Relaxed structures: Pd2Al with Sb on 3 of 8 Al sites

The cell and atoms relaxed within their starting symmetry. The learned potential PET-MAD chose the sites of any additives.

The crystal (Al5Pd16Sb3), relaxed in r2SCAN:
{"group": "Cm", "cell": {"a": 11.255, "b": 8.285, "c": 9.717, "beta": 125.13}, "sites": [["Al", "2a", 0.2157, 0.5, 0.3914], ["Al", "4b", 0.0377, 0.2501, 0.6142], ["Al", "4b", 0.42, 0.2508, 0.8809], ["Pd", "2a", 0.0165, 0, 0.4515], ["Pd", "2a", 0.0187, 0.5, 0.4462], ["Pd", "2a", 0.0637, 0.5, 0.0547], ["Pd", "2a", 0.0656, 0, 0.0494], ["Pd", "2a", 0.2508, 0, 0.793], ["Pd", "2a", 0.251, 0.5, 0.7941], ["Pd", "2a", 0.4539, 0.5, 0.7006], ["Pd", "2a", 0.4577, 0, 0.7069], ["Pd", "4b", 0.0049, 0.249, 0.2], ["Pd", "4b", 0.1624, 0.2491, 0.9248], ["Pd", "4b", 0.2393, 0.255, 0.57], ["Pd", "4b", 0.3036, 0.2583, 0.308], ["Sb", "2a", 0.2177, 0, 0.3903], ["Sb", "2a", 0.3223, 0.5, 0.1141], ["Sb", "2a", 0.3307, 0, 0.1121]]}
